Relaxed surfaces of W13Zr2Bi2K2 (P4/nmm)

Miller indices refer to the conventional cell with roughly a = 4.5 Å, c = 44.0 Å. A slab's termination, or an adsorbate's site, needn't be the most stable one. Unless it was free, the lattice is the bulk crystal's, which may come from another functional.

A (111) slab (16 Bi, 16 K, 104 W and 16 Zr atoms), relaxed in r2SCAN+rVV10 with the first 56 atoms held:
152
Lattice="6.3598 0 0 3.1799 44.4041 0 0 0 28.0212" pbc="T T F"
W 4.77 34.357 11.752
W 7.95 34.357 11.752
K 6.36 15.923 12.023
W 4.77 37.463 11.975
W 7.95 37.463 11.975
W 4.77 40.584 12.2
W 7.95 40.584 12.2
K 3.18 19.678 12.293
W 4.77 43.721 12.425
W 7.95 43.721 12.425
W 1.59 2.453 12.65
W 4.77 2.453 12.65
K 6.36 23.36 12.557
K 3.18 27.115 12.827
W 1.59 5.575 12.874
W 4.77 5.575 12.874
W 1.59 8.681 13.097
W 4.77 8.681 13.097
Zr 3.18 32.379 13.204
Zr 6.36 32.384 13.205
Bi 1.59 12.886 13.399
Bi 4.77 12.886 13.399
W 3.18 35.736 13.445
W 6.36 35.737 13.446
W 3.18 38.886 13.672
W 6.36 38.886 13.672
W 3.18 42.035 13.898
W 6.36 42.036 13.898
W 3.18 0.775 14.123
W 6.36 0.775 14.123
W 3.18 3.925 14.35
W 6.36 3.924 14.35
W 3.18 7.074 14.576
W 6.36 7.073 14.576
Bi 4.77 29.924 14.622
Bi 7.95 29.924 14.622
Zr 3.18 10.431 14.817
Zr 6.36 10.426 14.816
W 4.77 34.129 14.924
W 7.95 34.129 14.924
W 4.77 37.236 15.147
W 7.95 37.236 15.147
K 3.18 15.695 15.195
W 4.77 40.357 15.371
W 7.95 40.357 15.371
K 6.36 19.45 15.464
W 4.77 43.493 15.596
W 7.95 43.493 15.596
K 3.18 23.132 15.729
W 1.59 2.226 15.822
W 4.77 2.226 15.822
W 1.59 5.347 16.046
W 4.77 5.347 16.046
K 6.36 26.887 15.998
W 1.59 8.453 16.269
W 4.77 8.453 16.269
Bi 4.795 32.725 6.963
Bi 7.925 32.725 6.963
Zr 6.36 9.626 7.721
Zr 3.18 9.661 7.724
K 6.36 29.616 7.902
W 3.18 1.141 8.008
W 6.36 1.146 8.022
W 6.36 7.05 8.148
W 6.36 4.415 8.198
W 3.18 4.47 8.191
W 3.18 7.108 8.172
W 4.492 35.097 8.508
W 8.228 35.097 8.508
W 5.018 37.753 8.88
W 7.702 37.753 8.88
Bi 1.571 11.856 9.08
Bi 4.789 11.856 9.08
K 6.36 19.581 9.094
W 4.563 40.793 9.149
W 8.157 40.793 9.149
K 3.18 23.292 9.301
W 4.783 43.936 9.256
W 7.936 43.936 9.256
W 1.594 2.638 9.467
W 4.766 2.638 9.467
Zr 3.18 32.875 9.72
W 1.589 5.72 9.803
W 4.771 5.72 9.803
W 1.588 8.766 9.811
W 4.772 8.766 9.811
Zr 6.36 32.947 9.766
W 6.36 36.045 10.324
K 3.18 14.564 10.449
W 3.18 36.107 10.392
W 3.18 39.129 10.511
W 6.36 39.2 10.523
W 3.18 42.281 10.743
W 6.36 42.261 10.7
W 3.18 0.979 10.974
W 6.36 0.976 10.976
Bi 4.773 30.499 11.017
Bi 7.947 30.499 11.017
W 3.18 4.102 11.245
W 6.36 4.098 11.246
W 3.18 7.271 11.412
W 6.36 7.268 11.411
Zr 3.18 10.59 11.523
Zr 6.36 10.601 11.524
Zr 3.18 32.22 16.499
Zr 6.36 32.209 16.497
W 3.18 35.539 16.609
W 6.36 35.542 16.61
W 3.18 38.709 16.776
W 6.36 38.712 16.776
Bi 1.587 12.312 17.004
Bi 4.773 12.312 17.004
W 3.18 41.831 17.047
W 6.36 41.834 17.045
W 3.18 0.529 17.278
W 6.36 0.549 17.321
W 6.36 3.61 17.498
W 3.18 3.681 17.51
W 3.18 6.704 17.629
K 3.18 28.246 17.572
W 6.36 6.765 17.698
W 4.772 34.044 18.21
W 7.948 34.044 18.21
W 4.771 37.09 18.218
W 7.949 37.09 18.218
Zr 3.18 9.935 18.301
Zr 6.36 9.863 18.256
W 4.766 40.172 18.554
W 7.954 40.172 18.554
K 3.18 19.518 18.72
W 4.757 43.278 18.765
W 7.963 43.278 18.765
W 1.797 2.017 18.872
W 4.563 2.017 18.872
K 6.36 23.229 18.927
Bi 4.789 30.954 18.941
Bi 7.931 30.954 18.941
W 1.342 5.057 19.141
W 5.018 5.057 19.141
W 1.868 7.714 19.513
W 4.492 7.714 19.513
W 3.18 35.702 19.849
W 3.18 38.34 19.831
W 6.36 38.395 19.824
W 6.36 35.76 19.873
W 3.18 41.669 20.014
W 6.36 41.664 20
K 6.36 13.194 20.119
Zr 3.18 33.149 20.297
Zr 6.36 33.185 20.3
Bi 1.565 10.085 21.058
Bi 4.795 10.085 21.058

A (112) slab (16 Bi, 16 K, 104 W and 16 Zr atoms), relaxed in r2SCAN+rVV10 with the first 59 atoms held:
152
Lattice="6.3598 0 0 0 44.7444 0 0 0 28.1557" pbc="T T F"
W 1.59 1.757 11.827
W 4.77 1.757 11.827
W 0 35.351 11.832
W 3.18 35.352 11.832
K 0 15.237 12.156
W 1.59 4.854 12.272
W 4.77 4.854 12.272
W 0 38.477 12.281
W 3.18 38.477 12.281
Bi 1.59 29.47 12.594
Bi 4.77 29.47 12.594
W 1.59 7.937 12.714
W 4.77 7.937 12.714
K 3.18 18.963 12.691
W 0 41.603 12.73
W 3.18 41.603 12.73
K 0 22.617 13.216
W 1.59 33.644 13.193
W 4.77 33.644 13.193
W 0 44.722 13.178
W 3.18 44.722 13.178
Bi 1.59 12.11 13.314
Bi 4.77 12.11 13.314
W 0 3.104 13.626
W 3.18 3.104 13.626
W 1.59 36.726 13.636
W 4.77 36.726 13.636
K 3.18 26.344 13.751
W 0 6.229 14.075
W 3.18 6.229 14.075
W 1.59 39.824 14.08
W 4.77 39.824 14.08
Zr 0 31.572 14.502
Zr 3.18 31.567 14.501
W 1.59 42.937 14.527
W 4.77 42.937 14.527
Zr 0 9.556 14.553
Zr 3.18 9.561 14.554
W 1.59 1.305 14.974
W 4.77 1.305 14.974
W 0 34.9 14.98
W 3.18 34.899 14.98
K 3.18 14.785 15.304
W 1.59 4.402 15.419
W 4.77 4.402 15.419
W 0 38.025 15.428
W 3.18 38.025 15.428
Bi 1.59 29.018 15.741
Bi 4.77 29.018 15.741
K 0 18.511 15.839
W 1.59 7.485 15.862
W 4.77 7.485 15.862
W 0 41.151 15.877
W 3.18 41.151 15.877
W 1.59 33.192 16.341
W 4.77 33.192 16.341
W 0 44.27 16.325
W 3.18 44.27 16.325
K 3.18 22.165 16.364
Zr 0 9.377 7.466
Zr 3.18 9.369 7.459
Zr 0 33.562 7.682
Zr 3.18 33.649 7.769
W 0 6.768 7.892
W 3.18 6.767 7.918
W 1.558 43.807 8.45
W 4.801 43.807 8.45
Bi 1.605 31.197 8.713
Bi 4.755 31.197 8.713
W 3.18 36.138 8.737
W 1.779 2.189 8.829
W 4.58 2.189 8.829
W 0 35.921 8.796
Bi 1.577 11.451 8.984
Bi 4.782 11.451 8.984
W 1.573 5.183 9.162
W 4.787 5.183 9.162
W 3.18 38.731 9.238
W 0 39.144 9.309
W 1.588 8.274 9.477
W 4.771 8.274 9.477
K 0 19.228 9.518
W 0 42.084 9.588
W 3.18 42.106 9.561
K 0 28.127 9.698
W 0 0.437 10.004
W 3.18 0.392 10.049
K 3.18 23.029 9.976
W 1.58 34.157 9.969
W 4.78 34.157 9.969
W 0 3.501 10.482
W 3.18 3.528 10.517
K 3.18 14.061 10.516
W 1.561 37.206 10.522
W 4.799 37.206 10.522
W 0 6.639 10.942
W 3.18 6.635 10.944
W 1.596 40.292 10.926
W 4.764 40.292 10.926
Zr 0 9.995 11.321
Zr 3.18 9.981 11.324
Zr 0 32.076 11.311
Zr 3.18 32.08 11.296
W 1.584 43.374 11.406
W 4.775 43.374 11.406
W 0 2.637 16.748
W 3.18 2.624 16.725
W 1.585 36.317 16.733
W 4.775 36.317 16.733
Bi 1.608 11.362 16.826
Bi 4.752 11.362 16.826
W 0 5.678 17.075
W 3.18 5.717 17.211
W 1.594 39.4 17.204
W 4.766 39.4 17.204
K 0 26.121 17.289
W 1.579 42.484 17.695
W 4.78 42.484 17.695
Zr 0 8.892 17.925
Zr 0 31.325 17.856
Zr 3.18 31.342 17.889
Zr 3.18 8.842 17.957
W 0 34.545 18.033
W 1.616 0.843 18.142
W 4.744 0.843 18.142
W 3.18 34.578 18.081
W 0 37.638 18.534
W 1.618 3.901 18.574
W 4.742 3.901 18.574
W 3.18 37.595 18.568
W 1.304 6.659 18.996
W 5.056 6.659 18.996
W 3.18 40.684 19.011
K 3.18 18.274 19.087
Bi 1.582 29.005 19.123
Bi 4.778 29.005 19.123
W 0 40.65 19.053
W 3.18 43.626 19.314
W 0 43.986 19.323
W 1.639 33.226 19.544
W 4.721 33.226 19.544
K 0 21.91 19.609
W 0 2.196 19.711
W 3.18 2.247 19.738
W 1.378 35.823 19.846
W 4.982 35.823 19.846
K 0 12.083 19.991
W 1.635 38.929 20.149
W 4.725 38.929 20.149
K 3.18 26.117 20.405
Bi 1.616 8.923 20.713
Bi 4.744 8.923 20.713

A (113) slab (16 Bi, 16 K, 104 W and 16 Zr atoms), relaxed in r2SCAN+rVV10 with the first 58 atoms held:
152
Lattice="6.3598 0 0 3.1799 45.3058 0 0 0 27.5278" pbc="T T F"
W 4.77 38.884 11.547
W 7.95 38.884 11.547
W 3.18 1.614 11.652
W 6.36 1.615 11.652
K 6.36 17.501 11.821
Bi 1.59 10.621 11.966
Bi 4.77 10.621 11.966
W 3.18 33.909 12.102
W 6.36 33.91 12.102
W 4.77 41.958 12.21
W 7.95 41.958 12.21
W 3.18 4.701 12.317
W 6.36 4.701 12.317
Bi 4.77 27.989 12.454
Bi 7.95 27.989 12.454
K 3.18 21.109 12.598
W 3.18 36.996 12.767
W 6.36 36.996 12.767
W 4.77 45.032 12.872
W 7.95 45.032 12.872
Zr 3.18 7.987 13.025
Zr 6.36 7.992 13.026
W 4.77 32.111 13.341
W 7.95 32.111 13.341
K 6.36 24.79 13.391
W 3.18 40.083 13.432
W 6.36 40.083 13.432
W 1.59 2.785 13.531
W 4.77 2.785 13.531
W 4.77 35.155 13.997
W 7.95 35.155 13.997
K 6.36 13.151 14.137
W 3.18 43.164 14.096
W 6.36 43.164 14.096
W 1.59 5.83 14.186
W 4.77 5.83 14.186
Zr 6.36 29.949 14.502
Zr 3.18 29.954 14.503
W 4.77 38.214 14.656
W 7.95 38.214 14.656
W 3.18 0.945 14.761
W 6.36 0.945 14.761
K 3.18 16.831 14.93
Bi 1.59 9.952 15.074
Bi 4.77 9.952 15.074
W 3.18 33.24 15.211
W 6.36 33.239 15.211
W 4.77 41.288 15.318
W 7.95 41.288 15.318
W 3.18 4.032 15.425
W 6.36 4.031 15.425
Bi 4.77 27.32 15.562
Bi 7.95 27.32 15.562
K 6.36 20.44 15.707
W 3.18 36.326 15.876
W 6.36 36.326 15.876
W 4.77 44.363 15.98
W 7.95 44.363 15.98
Bi 1.599 9.671 7.21
Bi 4.761 9.671 7.21
Zr 3.18 32.301 7.866
Zr 6.36 32.312 7.863
W 4.693 36.597 7.96
W 8.026 36.597 7.96
W 1.602 6.961 8.143
W 4.758 6.961 8.143
W 3.18 44.374 8.08
W 6.36 44.406 8.11
W 4.999 39.567 8.57
W 7.721 39.567 8.57
W 3.18 2.083 8.696
W 6.36 2.402 8.715
K 3.18 17.882 8.702
Bi 4.776 29.845 8.698
Bi 7.943 29.845 8.698
K 6.36 12.373 8.91
W 6.36 34.782 9.043
W 3.18 34.751 9.083
W 4.749 42.622 9.096
W 7.971 42.622 9.096
W 3.18 5.309 9.214
W 6.36 5.305 9.207
K 6.36 21.666 9.404
K 3.18 26.736 9.524
W 3.18 37.754 9.649
W 1.568 0.37 9.747
W 4.792 0.37 9.747
W 6.36 37.7 9.694
Zr 3.18 8.616 9.784
Zr 6.36 8.568 9.79
W 4.778 32.807 10.138
W 7.941 32.807 10.138
W 3.18 40.761 10.296
W 1.598 3.424 10.411
W 4.762 3.424 10.411
W 6.36 40.787 10.368
W 4.76 35.836 10.937
W 7.959 35.836 10.937
W 3.18 43.815 11.017
W 6.36 43.818 11.012
W 1.597 6.477 11.084
W 4.763 6.477 11.084
K 3.18 13.828 11.347
Zr 6.36 30.649 11.35
Zr 3.18 30.649 11.364
Zr 3.18 7.292 16.163
Zr 6.36 7.292 16.178
K 3.18 24.113 16.181
W 4.763 31.464 16.444
W 7.957 31.464 16.444
W 3.18 39.428 16.516
W 6.36 39.432 16.51
W 1.6 2.105 16.591
W 4.76 2.105 16.591
W 4.762 34.516 17.117
W 7.958 34.516 17.117
W 3.18 42.459 17.16
W 6.36 42.485 17.232
W 1.582 5.134 17.39
W 4.778 5.134 17.39
Zr 3.18 29.325 17.744
Zr 6.36 29.373 17.738
W 6.36 0.241 17.834
W 4.792 37.57 17.78
W 7.927 37.57 17.78
W 3.18 0.187 17.879
K 3.18 11.205 18.003
K 6.36 16.274 18.123
W 3.18 32.631 18.313
W 6.36 32.636 18.321
W 3.18 3.189 18.444
W 4.791 40.624 18.431
W 7.929 40.624 18.431
W 6.36 3.159 18.485
K 6.36 25.568 18.617
Bi 1.583 8.095 18.83
Bi 4.776 8.095 18.83
K 3.18 20.058 18.825
W 6.36 35.539 18.813
W 3.18 35.858 18.832
W 4.541 43.68 18.958
W 8.179 43.68 18.958
W 4.758 30.98 19.384
W 7.961 30.98 19.384
W 3.18 38.841 19.418
W 6.36 38.873 19.447
W 1.667 1.343 19.568
W 4.693 1.343 19.568
Zr 3.18 5.639 19.662
Zr 6.36 5.629 19.665
Bi 4.761 28.27 20.318
Bi 7.959 28.27 20.318

A (112) slab (16 Bi, 16 K, 104 W and 16 Zr atoms), relaxed in r2SCAN+rVV10 with the first 54 atoms held:
152
Lattice="6.3598 0 0 0 44.7444 0 0 0 27.8263" pbc="T T F"
W 1.59 1.757 11.827
W 4.77 1.757 11.827
W 0 35.351 11.832
W 3.18 35.352 11.832
K 0 15.237 12.156
W 1.59 4.854 12.272
W 4.77 4.854 12.272
W 0 38.477 12.281
W 3.18 38.477 12.281
Bi 1.59 29.47 12.594
Bi 4.77 29.47 12.594
W 1.59 7.937 12.714
W 4.77 7.937 12.714
K 3.18 18.963 12.691
W 0 41.603 12.73
W 3.18 41.603 12.73
K 0 22.617 13.216
W 1.59 33.644 13.193
W 4.77 33.644 13.193
W 0 44.722 13.178
W 3.18 44.722 13.178
Bi 1.59 12.11 13.314
Bi 4.77 12.11 13.314
W 0 3.104 13.626
W 3.18 3.104 13.626
W 1.59 36.726 13.636
W 4.77 36.726 13.636
K 3.18 26.344 13.751
W 0 6.229 14.075
W 3.18 6.229 14.075
W 1.59 39.824 14.08
W 4.77 39.824 14.08
Zr 0 31.572 14.502
Zr 3.18 31.567 14.501
W 1.59 42.937 14.527
W 4.77 42.937 14.527
Zr 0 9.556 14.553
Zr 3.18 9.561 14.554
W 1.59 1.305 14.974
W 4.77 1.305 14.974
W 0 34.9 14.98
W 3.18 34.899 14.98
K 3.18 14.785 15.304
W 1.59 4.402 15.419
W 4.77 4.402 15.419
W 0 38.025 15.428
W 3.18 38.025 15.428
Bi 1.59 29.018 15.741
Bi 4.77 29.018 15.741
K 0 18.511 15.839
W 1.59 7.485 15.862
W 4.77 7.485 15.862
W 0 41.151 15.877
W 3.18 41.151 15.877
Zr 0 9.356 7.462
Zr 3.18 9.351 7.453
Zr 3.18 33.518 7.727
Zr 0 33.606 7.786
W 0 6.749 7.902
W 3.18 6.749 7.922
W 1.618 40.713 8.023
W 4.741 40.713 8.023
W 1.418 43.906 8.397
W 4.942 43.906 8.397
Bi 1.584 31.15 8.716
Bi 4.776 31.15 8.716
W 1.838 2.116 8.777
W 4.521 2.116 8.777
W 3.18 35.942 8.798
W 0 36.123 8.778
Bi 1.577 11.435 8.973
Bi 4.783 11.435 8.973
W 0 38.987 9.144
W 1.573 5.162 9.165
W 4.786 5.162 9.165
W 3.18 39.003 9.161
W 1.589 8.26 9.476
W 4.771 8.26 9.476
K 0 19.228 9.519
W 0 42.062 9.595
W 3.18 42.089 9.574
K 0 28.079 9.721
W 0 0.444 10.047
K 3.18 23.04 9.975
W 1.596 34.158 9.966
W 4.764 34.158 9.966
W 3.18 0.377 10.068
W 0 3.492 10.482
W 3.18 3.511 10.517
K 3.18 14.043 10.514
W 1.594 37.216 10.519
W 4.766 37.216 10.519
W 0 6.631 10.941
W 3.18 6.623 10.943
W 1.599 40.282 10.96
W 4.76 40.282 10.96
Zr 0 9.986 11.318
Zr 3.18 9.975 11.321
Zr 0 32.074 11.316
Zr 3.18 32.052 11.308
W 1.581 43.377 11.429
W 4.778 43.377 11.429
W 1.59 33.19 16.345
W 4.77 33.19 16.345
W 3.18 44.248 16.293
W 0 44.277 16.274
K 3.18 22.287 16.508
W 3.18 2.619 16.718
W 0 2.634 16.752
Bi 1.609 11.35 16.832
Bi 4.751 11.35 16.832
W 1.594 36.329 16.756
W 4.766 36.329 16.756
W 0 5.673 17.078
W 3.18 5.708 17.211
W 1.596 39.373 17.241
W 4.764 39.373 17.241
K 0 26.112 17.286
W 1.554 42.485 17.684
W 4.806 42.485 17.684
Zr 0 8.884 17.932
Zr 0 31.341 17.919
Zr 3.18 31.338 17.915
Zr 3.18 8.832 17.968
W 0 34.575 18.035
W 3.18 34.569 18.033
W 1.614 0.842 18.105
W 4.746 0.842 18.105
W 1.62 3.893 18.565
W 4.739 3.893 18.565
W 0 37.622 18.581
W 3.18 37.601 18.562
W 0 40.476 18.888
W 3.18 40.941 18.94
W 1.304 6.648 18.999
W 5.056 6.648 18.999
K 3.18 18.284 19.081
Bi 1.584 28.978 19.109
Bi 4.776 28.978 19.109
W 3.18 43.616 19.315
W 0 44.022 19.332
W 1.587 33.257 19.545
W 4.773 33.257 19.545
W 0 2.154 19.697
W 3.18 2.21 19.717
K 0 21.875 19.69
W 1.595 35.826 19.784
W 4.765 35.826 19.784
K 0 12.07 19.997
K 3.18 26.097 20.417
Bi 1.617 8.91 20.722
Bi 4.743 8.91 20.722

A (114) slab (16 Bi, 16 K, 104 W and 16 Zr atoms), relaxed in r2SCAN+rVV10 with the first 55 atoms held:
152
Lattice="6.3598 0 0 0 46.0804 0 0 0 27.6004" pbc="T T F"
Zr 0 31.315 11.665
Zr 3.18 31.311 11.664
Zr 0 8.626 11.766
Zr 3.18 8.621 11.764
W 1.59 3.397 11.918
W 4.77 3.397 11.918
W 0 44.523 12.15
W 3.18 44.523 12.15
K 3.18 21.742 12.224
W 1.59 39.547 12.375
W 4.77 39.547 12.375
Bi 1.59 28.616 12.544
Bi 4.77 28.616 12.544
W 0 34.547 12.593
W 3.18 34.546 12.593
W 1.59 6.39 12.778
W 4.77 6.39 12.778
W 0 1.478 13.021
W 3.18 1.478 13.021
K 0 13.698 13.222
W 1.59 42.569 13.243
W 4.77 42.569 13.243
K 0 25.361 13.263
W 0 37.581 13.464
W 3.18 37.581 13.464
W 1.59 32.668 13.708
W 4.77 32.668 13.708
W 0 4.512 13.893
W 3.18 4.512 13.893
Bi 1.59 10.443 13.942
Bi 4.77 10.443 13.942
W 1.59 45.592 14.111
W 4.77 45.592 14.111
K 3.18 17.316 14.262
W 0 40.616 14.336
W 3.18 40.616 14.336
W 1.59 35.662 14.567
W 4.77 35.662 14.567
Zr 0 30.433 14.72
Zr 3.18 30.438 14.721
Zr 0 7.743 14.821
Zr 3.18 7.748 14.822
W 1.59 2.519 14.975
W 4.77 2.519 14.975
W 0 43.645 15.206
W 3.18 43.645 15.206
K 0 20.864 15.28
W 1.59 38.669 15.431
W 4.77 38.669 15.431
Bi 1.59 27.738 15.6
Bi 4.77 27.738 15.6
W 0 33.668 15.649
W 3.18 33.669 15.649
W 1.59 5.512 15.834
W 4.77 5.512 15.834
K 3.18 9.791 4.311
Bi 1.586 6.997 5.555
Bi 4.774 6.997 5.555
W 0 5.969 7.83
W 3.18 5.953 7.836
Zr 3.18 8.644 7.896
Zr 0 8.676 7.855
K 3.18 19.775 8.008
W 1.591 1.186 8.223
W 4.768 1.186 8.223
Zr 0 33.159 8.29
Zr 3.18 33.162 8.291
W 0 42.303 8.442
W 3.18 42.304 8.443
W 1.594 37.437 8.654
W 4.765 37.437 8.654
W 1.589 4.163 8.917
W 4.771 4.163 8.917
Bi 1.584 30.65 8.954
Bi 4.776 30.65 8.954
W 0 45.417 9.112
W 3.18 45.415 9.113
K 0 22.995 9.153
W 1.589 40.466 9.333
W 4.77 40.466 9.333
K 3.18 27.477 9.547
W 0 35.585 9.615
W 3.18 35.582 9.619
W 1.586 7.194 9.675
W 4.773 7.194 9.675
Bi 1.591 10.477 9.758
Bi 4.769 10.477 9.758
W 0 2.303 9.996
W 3.18 2.303 9.997
W 1.59 43.449 10.181
W 4.77 43.449 10.181
W 0 38.519 10.422
W 3.18 38.518 10.423
W 1.589 33.565 10.581
W 4.77 33.565 10.581
W 0 5.354 10.847
W 3.18 5.354 10.85
W 1.59 0.361 11.087
W 4.77 0.361 11.087
K 0 18.421 11.071
W 0 41.504 11.312
W 3.18 41.502 11.311
W 1.59 36.549 11.557
W 4.77 36.549 11.557
W 0 0.566 16.044
W 3.18 0.584 16.057
W 1.591 41.699 16.273
W 4.769 41.699 16.273
W 0 36.731 16.482
W 3.18 36.731 16.483
K 3.18 12.162 16.678
K 3.18 24.644 16.704
W 3.18 3.548 16.837
W 1.59 31.834 16.764
W 4.77 31.834 16.764
W 0 3.546 16.913
W 1.599 44.692 17.158
W 4.761 44.692 17.158
K 0 16.514 17.425
W 0 39.747 17.381
W 3.18 39.747 17.382
Bi 1.568 9.122 17.483
Bi 4.792 9.122 17.483
W 1.59 34.843 17.618
W 4.77 34.843 17.618
Zr 0 6.468 18.02
Zr 3.18 6.524 17.991
Zr 0 29.744 17.955
Zr 3.18 29.739 17.96
W 1.582 1.564 18.076
W 4.777 1.564 18.076
W 0 42.731 18.242
W 3.18 42.732 18.248
K 3.18 20.118 18.484
W 1.59 37.829 18.474
W 4.77 37.829 18.474
W 0 32.877 18.721
W 3.18 32.877 18.722
W 1.743 4.222 18.763
W 4.616 4.222 18.763
Bi 1.594 27.252 18.923
Bi 4.766 27.252 18.923
W 0 45.73 18.928
W 3.18 45.83 18.96
W 1.591 40.888 19.141
W 4.769 40.888 19.141
W 0 35.978 19.349
W 3.18 35.976 19.348
W 1.591 31.226 19.712
W 4.769 31.226 19.712
K 0 24.197 19.795
K 0 2.23 21.404

A (115) slab (16 Bi, 16 K, 104 W and 16 Zr atoms), relaxed in r2SCAN+rVV10 with the first 57 atoms held:
152
Lattice="6.3598 0 0 3.1799 47.0575 0 0 0 27.0871" pbc="T T F"
K 3.18 18.819 11.576
Zr 3.18 28.404 11.638
Zr 6.36 28.409 11.639
W 4.77 33.632 11.825
W 7.95 33.632 11.825
W 3.18 38.591 11.916
W 6.36 38.591 11.916
K 6.36 10.727 12.049
W 4.77 43.571 12.014
W 7.95 43.571 12.014
W 3.18 1.518 12.122
W 6.36 1.517 12.122
Bi 4.77 25.658 12.341
Bi 7.95 25.658 12.341
Bi 1.59 7.432 12.556
Bi 4.77 7.432 12.556
K 6.36 22.363 12.848
W 3.18 31.572 12.775
W 6.36 31.573 12.775
W 4.77 36.577 12.882
W 7.95 36.577 12.882
W 3.18 41.557 12.981
W 6.36 41.557 12.981
W 4.77 46.516 13.072
W 7.95 46.516 13.072
Zr 3.18 4.686 13.259
Zr 6.36 4.681 13.257
K 3.18 14.271 13.321
W 4.77 29.626 13.766
W 7.95 29.626 13.766
W 3.18 34.544 13.842
W 6.36 34.544 13.842
W 4.77 39.537 13.945
W 7.95 39.537 13.945
W 3.18 44.529 14.048
W 6.36 44.529 14.048
W 1.59 2.39 14.124
W 4.77 2.39 14.124
K 6.36 17.745 14.568
Zr 3.18 27.335 14.632
Zr 6.36 27.33 14.631
W 4.77 32.557 14.818
W 7.95 32.557 14.818
W 3.18 37.517 14.909
W 6.36 37.517 14.909
K 3.18 9.653 15.042
W 4.77 42.496 15.007
W 7.95 42.496 15.007
W 3.18 0.443 15.114
W 6.36 0.444 15.115
Bi 4.77 24.584 15.334
Bi 7.95 24.584 15.334
Bi 1.59 6.358 15.549
Bi 4.77 6.358 15.549
K 3.18 21.289 15.84
W 3.18 30.499 15.768
W 6.36 30.498 15.768
W 4.757 32.222 7.911
W 7.962 32.222 7.911
W 3.18 36.703 8.045
W 6.36 36.706 8.045
W 1.59 4.219 8.222
W 4.77 4.219 8.222
W 4.77 41.603 8.168
W 7.95 41.603 8.168
W 3.18 46.514 8.28
W 6.36 46.514 8.28
Zr 3.18 29.862 8.55
Zr 6.36 29.862 8.549
K 6.36 20.058 8.579
W 4.771 34.795 8.804
W 7.948 34.795 8.804
K 3.18 11.323 8.873
Bi 4.778 27.206 8.941
Bi 7.941 27.206 8.941
W 3.18 39.706 8.943
W 6.36 39.706 8.943
W 4.77 44.61 9.034
W 7.95 44.61 9.034
W 3.18 2.51 9.109
W 6.36 2.51 9.109
Bi 1.58 8.181 9.356
Bi 4.78 8.181 9.356
K 3.18 24.068 9.455
W 3.18 32.741 9.846
W 6.36 32.741 9.84
W 4.77 37.672 9.893
W 7.95 37.672 9.893
W 3.18 42.623 9.998
W 6.36 42.623 9.998
W 1.59 0.475 10.08
W 4.77 0.475 10.08
Zr 3.18 5.589 10.071
Zr 6.36 5.591 10.067
K 6.36 15.33 10.143
W 4.77 30.723 10.731
W 7.949 30.723 10.731
W 3.18 35.645 10.877
W 6.36 35.646 10.878
W 4.77 40.602 10.977
W 7.95 40.602 10.977
W 1.59 3.424 11.127
W 4.77 3.424 11.127
W 3.18 45.574 11.092
W 6.36 45.574 11.092
W 4.77 35.517 15.851
W 7.95 35.517 15.851
W 3.18 40.471 15.942
W 6.36 40.471 15.942
W 4.77 45.432 16.017
W 7.95 45.432 16.017
Zr 3.18 3.585 16.271
Zr 6.36 3.586 16.264
K 6.36 13.175 16.422
W 4.77 28.567 16.788
W 7.949 28.567 16.788
W 3.18 33.48 16.828
W 6.36 33.48 16.828
W 4.77 38.45 16.941
W 7.95 38.45 16.941
W 3.18 43.39 17.023
W 6.36 43.39 17.023
W 1.59 1.282 17.193
W 4.769 1.282 17.193
Zr 3.179 26.355 17.688
Zr 6.359 26.36 17.694
K 3.18 16.646 17.767
W 4.77 31.498 17.799
W 7.95 31.498 17.799
W 3.18 36.402 17.881
W 6.36 36.401 17.881
W 4.77 41.373 17.982
W 7.949 41.373 17.982
W 3.18 46.264 18.015
W 6.36 46.263 18.018
W 3.18 29.568 18.544
W 6.36 29.57 18.544
K 6.36 7.284 18.628
Bi 4.759 23.917 18.648
Bi 7.959 23.917 18.648
W 4.77 34.507 18.653
W 7.95 34.507 18.653
W 3.18 39.476 18.747
W 6.36 39.475 18.747
W 4.767 44.352 18.858
W 7.952 44.352 18.858
Bi 1.595 4.071 19.008
Bi 4.765 4.071 19.008
K 6.359 20.772 19.022
K 3.18 11.669 19.354
Zr 3.18 1.525 19.511
Zr 6.36 1.52 19.512
